Relaxed structures from a DFT study of interstitial La at the 90° Shockley partial in Si (Fd-3m)

They can include metastable forms and reference structures, such as a clean host or a free molecule. Learned potentials proposed many of the starting structures, and made any amorphous part.

The defect in the dipole's cell (LaSi576, charge +2, net moment 1 μB), relaxed in r2SCAN:
577
Lattice="18.8602 -18.9094 0.0129 21.0645 18.9094 -0.0214 0 0 15.3992" pbc="T T T"
Si 19.682 -16.155 0.025
Si 21.863 -15.352 0.021
Si 15.098 -12.991 0.013
Si 21.761 -12.997 0.012
Si 17.318 -12.2 0.014
Si 23.942 -12.169 0.008
Si 10.557 -9.857 0.01
Si 17.27 -9.837 0.01
Si 23.906 -9.829 0.003
Si 19.493 -9.058 0.008
Si 19.506 -6.699 0.01
Si 8.256 -5.884 0.004
Si 15.059 -5.894 0.006
Si 21.732 -5.915 0.005
Si 21.821 -3.558 0.01
Si 15.146 -3.528 0.008
Si 3.682 -2.771 0.018
Si 17.413 -2.756 0.014
Si 17.703 -0.406 0.033
Si 19.935 0.398 0.036
Si 20.247 2.745 0.017
Si 34.062 2.707 0.017
Si 7.357 2.783 -0.003
Si 13.755 2.901 0.015
Si 29.348 3.445 0.006
Si 22.497 3.537 0.024
Si 15.964 3.619 0.011
Si 36.268 3.556 0.006
Si 29.381 5.835 -0.003
Si 22.623 5.895 0.003
Si 16.022 5.957 0
Si 18.237 6.714 0.003
Si 24.868 6.675 -0.004
Si 31.627 6.654 -0.008
Si 24.898 9.04 -0.008
Si 18.25 9.062 -0.004
Si 13.853 9.822 -0.003
Si 20.464 9.835 -0.004
Si 27.135 9.817 -0.006
Si 13.827 12.15 0.013
Si 20.424 12.192 -0.008
Si 27.104 12.195 -0.012
Si 22.636 12.974 -0.011
Si 22.539 15.335 -0.009
Si 30.593 -2.855 0.093
Si 3.38 -0.409 0.092
Si 1.13 0.393 0.054
Si 7.637 0.421 0.071
Si 13.349 0.621 0.273
Si 31.182 -0.627 0.604
Si 11.138 0.618 1.256
Si 33.348 -0.606 1.696
Si 27.581 -0.432 1.738
Si 11.71 -3.419 1.804
Si 10.59 2.869 1.757
Si 16.361 -16.149 1.938
Si 18.558 -15.347 1.941
Si 18.446 -12.991 1.934
Si 25.04 -12.969 1.917
Si 13.919 -12.248 1.93
Si 20.65 -12.203 1.932
Si 13.901 -9.857 1.923
Si 20.604 -9.848 1.927
Si 27.191 -9.829 1.893
Si 16.139 -9.061 1.934
Si 22.81 -9.053 1.926
Si 29.404 -9.098 1.898
Si 9.437 -9.034 1.932
Si 29.392 -6.779 1.887
Si 16.159 -6.685 1.938
Si 22.824 -6.704 1.924
Si 9.433 -6.632 1.923
Si 18.403 -5.911 1.935
Si 25.039 -5.925 1.909
Si 11.682 -5.818 1.865
Si 25.121 -3.574 1.909
Si 4.834 -3.549 1.946
Si 18.495 -3.547 1.942
Si 33.749 -2.901 1.913
Si 20.744 -2.76 1.932
Si 27.333 -2.789 1.888
Si 14.043 -2.693 1.911
Si 21.03 -0.41 1.938
Si 23.301 0.381 1.914
Si 37.728 0.398 1.929
Si 23.629 2.726 1.926
Si 4.103 2.75 1.933
Si 16.976 2.764 1.946
Si 32.764 3.392 1.913
Si 25.921 3.488 1.896
Si 6.249 3.6 1.901
Si 12.72 3.74 1.914
Si 32.745 5.807 1.908
Si 19.308 5.902 1.936
Si 26.004 5.863 1.903
Si 12.742 6.048 1.915
Si 28.261 6.639 1.932
Si 21.54 6.678 1.942
Si 8.355 6.759 1.853
Si 14.956 6.751 1.927
Si 21.563 9.041 1.93
Si 28.274 9.034 1.92
Si 14.953 9.079 1.931
Si 23.79 9.825 1.926
Si 17.154 9.854 1.921
Si 17.111 12.196 1.918
Si 23.758 12.193 1.922
Si 19.307 12.982 1.917
Si 25.981 12.993 1.919
Si 19.205 15.332 1.912
Si 21.395 16.13 1.913
Si 21.098 18.491 1.932
Si 31.592 -6.04 1.973
Si 31.586 -3.728 2.002
Si 7.055 -2.713 1.954
Si 14.529 -0.367 2.022
Si 4.501 0.404 2.01
Si 16.748 0.409 1.988
Si 30.409 2.658 1.975
Si 19.209 3.545 1.957
Si 6.807 -0.346 2.11
Si 29.771 0.361 2.123
Si 11.23 -0.34 3.46
Si 34.275 0.339 3.714
Si 26.516 0.381 3.661
Si 9.483 3.679 3.691
Si 15.092 -13.005 3.846
Si 23.94 -12.207 3.849
Si 10.56 -9.858 3.849
Si 23.892 -9.866 3.845
Si 26.088 -9.085 3.824
Si 12.786 -9.021 3.837
Si 26.077 -6.759 3.832
Si 12.79 -6.624 3.817
Si 28.289 -6.056 3.807
Si 21.732 -5.918 3.846
Si 28.311 -3.751 3.788
Si 21.822 -3.563 3.846
Si 24.049 -2.779 3.828
Si 10.651 -2.646 3.751
Si 36.582 -0.418 3.799
Si 27.024 2.694 3.835
Si 34.03 2.711 3.806
Si 13.688 2.793 3.823
Si 36.25 3.539 3.822
Si 9.463 6.002 3.754
Si 24.907 6.648 3.849
Si 31.632 6.651 3.835
Si 11.65 6.777 3.838
Si 18.235 9.05 3.849
Si 24.927 9.033 3.846
Si 11.638 9.096 3.834
Si 27.16 9.849 3.846
Si 20.41 12.19 3.845
Si 27.149 12.243 3.84
Si 22.62 12.973 3.843
Si 22.517 15.331 3.84
Si 18.097 16.141 3.838
Si 19.678 -16.155 3.862
Si 21.859 -15.352 3.864
Si 21.751 -13.003 3.855
Si 17.312 -12.212 3.853
Si 17.271 -9.849 3.851
Si 19.493 -9.066 3.85
Si 19.51 -6.707 3.85
Si 15.048 -5.865 3.858
Si 8.321 -5.804 3.857
Si 34.798 -3.606 3.879
Si 15.112 -3.488 3.868
Si 8.307 -3.391 3.85
Si 30.466 -2.92 3.907
Si 3.654 -2.779 3.861
Si 17.402 -2.741 3.866
Si 3.342 -0.418 3.873
Si 17.738 -0.395 3.945
Si 24.315 -0.43 3.86
Si 1.109 0.393 3.856
Si 13.42 0.436 3.901
Si 20.031 0.382 3.921
Si 20.303 2.734 3.877
Si 7.312 2.885 3.852
Si 22.573 3.5 3.885
Si 29.348 3.455 3.914
Si 15.904 3.565 3.859
Si 29.381 5.842 3.878
Si 15.997 5.918 3.854
Si 22.657 5.872 3.865
Si 18.213 6.697 3.854
Si 13.852 9.83 3.865
Si 20.449 9.832 3.85
Si 13.825 12.155 3.89
Si 16.008 12.963 3.854
Si 7.717 0.596 4.124
Si 29.955 -0.654 4.227
Si 9.915 0.609 5.127
Si 27.799 -0.691 5.266
Si 10.458 2.852 5.626
Si 27.195 -9.845 5.742
Si 11.701 -3.429 5.734
Si 27.255 -2.924 5.693
Si 33.401 -0.428 5.746
Si 37.695 0.395 5.728
Si 32.918 3.548 5.746
Si 8.367 6.735 5.702
Si 16.347 -16.151 5.767
Si 18.549 -15.358 5.78
Si 18.436 -13.001 5.779
Si 25.035 -12.957 5.787
Si 13.978 -12.187 5.768
Si 20.642 -12.217 5.78
Si 20.589 -9.863 5.777
Si 13.93 -9.815 5.758
Si 22.796 -9.078 5.768
Si 29.396 -9.069 5.769
Si 9.445 -9.036 5.777
Si 16.162 -9.042 5.772
Si 16.173 -6.676 5.77
Si 22.796 -6.733 5.771
Si 29.374 -6.748 5.762
Si 9.436 -6.639 5.777
Si 25.005 -5.962 5.757
Si 31.569 -5.972 5.817
Si 18.414 -5.911 5.773
Si 11.68 -5.823 5.755
Si 4.82 -3.562 5.776
Si 18.505 -3.55 5.774
Si 25.037 -3.623 5.762
Si 20.753 -2.769 5.775
Si 33.663 -2.788 5.781
Si 7.026 -2.715 5.766
Si 14.004 -2.688 5.814
Si 21.129 -0.428 5.845
Si 4.331 0.398 5.819
Si 16.571 0.413 5.844
Si 23.679 2.699 5.833
Si 30.697 2.724 5.778
Si 4.098 2.761 5.778
Si 16.957 2.753 5.783
Si 19.196 3.538 5.778
Si 25.97 3.469 5.79
Si 6.253 3.619 5.795
Si 12.666 3.594 5.75
Si 12.71 5.94 5.752
Si 19.303 5.898 5.775
Si 26.029 5.854 5.787
Si 32.823 5.915 5.752
Si 14.92 6.711 5.778
Si 21.536 6.674 5.775
Si 28.276 6.66 5.796
Si 21.563 9.038 5.77
Si 28.279 9.047 5.777
Si 14.934 9.052 5.788
Si 17.139 9.836 5.775
Si 23.79 9.817 5.765
Si 17.106 12.183 5.775
Si 23.755 12.185 5.762
Si 19.3 12.989 5.768
Si 25.974 12.983 5.763
Si 19.207 15.346 5.766
Si 21.4 16.138 5.766
Si 21.105 18.501 5.756
Si 31.514 -3.639 5.85
Si 6.537 -0.38 5.88
Si 14.252 -0.327 5.943
Si 23.43 0.34 5.889
Si 31.2 0.4 5.862
Si 9.818 -0.374 7.308
Si 27.866 0.317 7.376
Si 10.404 -2.682 7.593
Si 34.471 0.417 7.645
Si 27.306 2.679 7.625
Si 9.476 3.675 7.583
Si 9.452 5.998 7.632
Si 19.666 -16.158 7.712
Si 21.851 -15.36 7.713
Si 15.11 -12.974 7.7
Si 21.749 -13.007 7.706
Si 17.324 -12.2 7.706
Si 23.931 -12.184 7.703
Si 10.584 -9.819 7.704
Si 17.263 -9.841 7.704
Si 23.887 -9.85 7.698
Si 19.482 -9.08 7.704
Si 26.093 -9.082 7.667
Si 12.816 -9.022 7.688
Si 26.078 -6.754 7.679
Si 19.475 -6.73 7.706
Si 12.819 -6.645 7.666
Si 21.692 -5.978 7.703
Si 28.281 -5.992 7.684
Si 8.26 -5.886 7.702
Si 15.071 -5.885 7.699
Si 28.262 -3.665 7.659
Si 21.726 -3.64 7.709
Si 34.775 -3.579 7.696
Si 8.183 -3.513 7.694
Si 15.152 -3.522 7.699
Si 23.938 -2.936 7.717
Si 3.683 -2.767 7.714
Si 17.42 -2.757 7.7
Si 17.713 -0.408 7.704
Si 36.694 -0.4 7.686
Si 1.108 0.391 7.727
Si 19.948 0.391 7.69
Si 20.262 2.737 7.705
Si 7.354 2.786 7.697
Si 34.104 2.766 7.664
Si 13.75 2.9 7.711
Si 22.522 3.52 7.706
Si 29.559 3.514 7.727
Si 15.958 3.613 7.704
Si 36.305 3.575 7.679
Si 16.02 5.95 7.701
Si 22.635 5.882 7.702
Si 29.466 5.89 7.711
Si 18.231 6.715 7.698
Si 24.884 6.652 7.689
Si 31.694 6.708 7.686
Si 11.652 6.75 7.671
Si 24.908 9.026 7.693
Si 11.642 9.074 7.671
Si 18.249 9.063 7.696
Si 20.46 9.844 7.692
Si 27.14 9.818 7.701
Si 13.841 9.851 7.708
Si 13.805 12.192 7.728
Si 20.422 12.201 7.689
Si 27.107 12.195 7.693
Si 15.997 12.982 7.691
Si 22.633 12.984 7.687
Si 22.539 15.344 7.687
Si 18.09 16.145 7.688
Si 30.405 -2.792 7.751
Si 3.367 -0.406 7.778
Si 30.203 -0.422 7.786
Si 7.637 0.423 7.769
Si 24.271 -0.642 7.912
Si 13.344 0.62 7.959
Si 26.395 -0.668 9.013
Si 11.135 0.619 8.952
Si 11.711 -3.422 9.503
Si 27.12 -2.878 9.531
Si 10.588 2.87 9.456
Si 25.951 3.406 9.537
Si 16.362 -16.139 9.636
Si 18.559 -15.35 9.64
Si 18.438 -12.998 9.634
Si 25.038 -12.965 9.616
Si 13.999 -12.172 9.636
Si 20.641 -12.223 9.632
Si 20.579 -9.876 9.629
Si 13.935 -9.804 9.625
Si 27.192 -9.822 9.594
Si 22.782 -9.103 9.63
Si 29.406 -9.081 9.607
Si 9.444 -9.036 9.633
Si 16.164 -9.035 9.636
Si 22.762 -6.771 9.632
Si 29.387 -6.755 9.597
Si 16.161 -6.67 9.639
Si 9.435 -6.633 9.624
Si 24.978 -6.061 9.628
Si 18.399 -5.913 9.637
Si 11.686 -5.82 9.564
Si 24.978 -3.752 9.63
Si 18.468 -3.554 9.646
Si 4.836 -3.543 9.643
Si 20.704 -2.782 9.64
Si 33.688 -2.799 9.63
Si 14.044 -2.698 9.606
Si 33.508 -0.443 9.599
Si 37.743 0.411 9.612
Si 23.614 2.678 9.61
Si 4.095 2.753 9.63
Si 16.968 2.757 9.633
Si 19.196 3.545 9.63
Si 6.245 3.602 9.6
Si 33.042 3.589 9.627
Si 12.72 3.737 9.615
Si 26.027 5.816 9.578
Si 19.303 5.901 9.623
Si 32.842 5.945 9.619
Si 12.742 6.045 9.618
Si 28.283 6.618 9.629
Si 21.531 6.686 9.62
Si 8.355 6.764 9.554
Si 14.953 6.753 9.623
Si 21.562 9.048 9.617
Si 28.281 9.024 9.625
Si 14.951 9.084 9.624
Si 23.788 9.831 9.611
Si 17.151 9.859 9.617
Si 17.11 12.205 9.612
Si 23.76 12.199 9.614
Si 19.307 12.991 9.612
Si 25.982 12.999 9.617
Si 19.21 15.343 9.607
Si 21.401 16.137 9.609
Si 21.106 18.499 9.617
Si 31.558 -5.912 9.655
Si 31.496 -3.55 9.687
Si 7.057 -2.711 9.651
Si 14.518 -0.37 9.705
Si 20.881 -0.423 9.659
Si 4.495 0.407 9.699
Si 16.734 0.404 9.659
Si 23.1 0.354 9.664
Si 31.324 0.351 9.748
Si 30.85 2.783 9.661
Si 6.804 -0.345 9.805
La 28.654 0.919 10.115
Si 11.233 -0.341 11.158
Si 26.198 0.29 11.392
Si 9.483 3.682 11.391
Si 26.095 -9.1 11.536
Si 12.792 -9.018 11.544
Si 12.786 -6.623 11.523
Si 28.27 -5.999 11.493
Si 28.244 -3.673 11.469
Si 8.307 -3.391 11.55
Si 10.653 -2.647 11.451
Si 36.724 -0.4 11.55
Si 1.12 0.397 11.548
Si 34.498 0.416 11.525
Si 13.691 2.788 11.521
Si 22.528 3.523 11.536
Si 15.998 5.913 11.546
Si 22.638 5.888 11.537
Si 9.463 6.006 11.455
Si 24.894 6.647 11.506
Si 18.214 6.693 11.545
Si 31.661 6.661 11.55
Si 11.652 6.781 11.539
Si 18.239 9.044 11.537
Si 24.923 9.034 11.521
Si 11.641 9.103 11.535
Si 20.45 9.833 11.541
Si 27.157 9.85 11.538
Si 13.848 9.858 11.541
Si 13.818 12.194 11.546
Si 20.414 12.19 11.536
Si 27.148 12.244 11.536
Si 16.01 12.981 11.538
Si 22.623 12.975 11.536
Si 22.523 15.333 11.534
Si 18.112 16.144 11.535
Si 19.674 -16.153 11.568
Si 21.857 -15.352 11.568
Si 15.12 -12.976 11.564
Si 21.75 -13.004 11.559
Si 17.333 -12.199 11.564
Si 23.941 -12.21 11.554
Si 10.562 -9.85 11.559
Si 23.891 -9.87 11.552
Si 17.273 -9.841 11.559
Si 19.492 -9.073 11.558
Si 26.08 -6.78 11.55
Si 19.49 -6.719 11.559
Si 15.044 -5.867 11.564
Si 21.707 -5.948 11.558
Si 8.321 -5.806 11.557
Si 21.761 -3.6 11.563
Si 34.799 -3.581 11.55
Si 15.099 -3.492 11.573
Si 23.983 -2.861 11.553
Si 3.659 -2.775 11.558
Si 17.384 -2.747 11.576
Si 24.042 -0.508 11.601
Si 3.35 -0.413 11.567
Si 17.654 -0.394 11.645
Si 13.427 0.431 11.6
Si 19.901 0.398 11.618
Si 20.263 2.74 11.555
Si 26.858 2.708 11.6
Si 34.116 2.765 11.574
Si 7.311 2.888 11.552
Si 15.906 3.56 11.552
Si 36.316 3.575 11.555
Si 29.409 5.822 11.571
Si 30.407 -2.872 11.666
Si 29.475 3.416 11.655
Si 7.714 0.598 11.821
Si 29.968 -0.634 12.243
Si 9.915 0.608 12.824
Si 27.654 -0.611 13.087
Si 10.461 2.851 13.324
Si 29.378 -6.715 13.444
Si 11.697 -3.433 13.438
Si 27.259 -2.887 13.411
Si 33.47 -0.422 13.429
Si 12.671 3.59 13.449
Si 12.714 5.936 13.449
Si 8.371 6.735 13.408
Si 16.368 -16.145 13.506
Si 18.563 -15.35 13.501
Si 18.446 -12.993 13.492
Si 25.038 -12.955 13.491
Si 13.974 -12.192 13.483
Si 20.65 -12.211 13.488
Si 20.595 -9.858 13.485
Si 13.925 -9.82 13.469
Si 27.202 -9.845 13.453
Si 22.801 -9.073 13.476
Si 9.435 -9.043 13.483
Si 16.158 -9.045 13.481
Si 29.394 -9.045 13.46
Si 16.166 -6.68 13.479
Si 22.802 -6.73 13.48
Si 9.43 -6.643 13.48
Si 25.013 -5.966 13.468
Si 31.592 -5.996 13.502
Si 18.405 -5.914 13.484
Si 11.675 -5.829 13.46
Si 31.561 -3.677 13.532
Si 4.819 -3.56 13.475
Si 18.489 -3.556 13.488
Si 25.055 -3.63 13.474
Si 20.731 -2.77 13.493
Si 33.695 -2.789 13.461
Si 7.026 -2.714 13.466
Si 13.998 -2.691 13.522
Si 20.973 -0.417 13.523
Si 4.329 0.398 13.522
Si 37.796 0.41 13.465
Si 23.561 2.733 13.491
Si 4.099 2.762 13.481
Si 16.951 2.756 13.485
Si 19.189 3.543 13.48
Si 25.826 3.542 13.522
Si 32.92 3.537 13.494
Si 6.254 3.62 13.497
Si 19.299 5.901 13.472
Si 25.981 5.901 13.459
Si 32.818 5.902 13.477
Si 28.251 6.643 13.478
Si 14.923 6.712 13.466
Si 21.532 6.678 13.467
Si 21.56 9.039 13.463
Si 28.27 9.037 13.463
Si 14.935 9.056 13.463
Si 17.146 9.826 13.462
Si 23.789 9.813 13.453
Si 17.115 12.171 13.452
Si 23.754 12.182 13.455
Si 19.309 12.978 13.463
Si 25.972 12.984 13.459
Si 19.22 15.334 13.46
Si 21.411 16.133 13.465
Si 21.169 18.503 13.473
Si 6.537 -0.379 13.58
Si 16.55 0.417 13.568
Si 23.194 0.391 13.555
Si 30.708 2.673 13.595
Si 14.239 -0.329 13.656
Si 31.277 0.364 13.858
Si 9.821 -0.372 15.008
Si 26.691 0.338 15.115
Si 10.401 -2.681 15.295
Si 34.536 0.365 15.341
Si 27.034 2.68 15.347
Si 9.479 3.67 15.283
Si 9.455 5.991 15.334
Si 12.791 -9.046 15.393
Si 26.112 -9.049 15.373
Si 12.807 -6.663 15.372
Si 26.123 -6.711 15.386
Si 28.329 -5.926 15.375
Si 28.374 -3.578 15.366
Si 34.805 -3.63 15.365
Si 8.18 -3.512 15.395
Si 24.053 -2.771 15.394
Si 24.396 -0.428 15.369
Si 36.749 -0.414 15.377
Si 11.652 6.75 15.363
Si 11.642 9.075 15.358
Si 16.017 12.944 15.372
Si 18.107 16.129 15.379
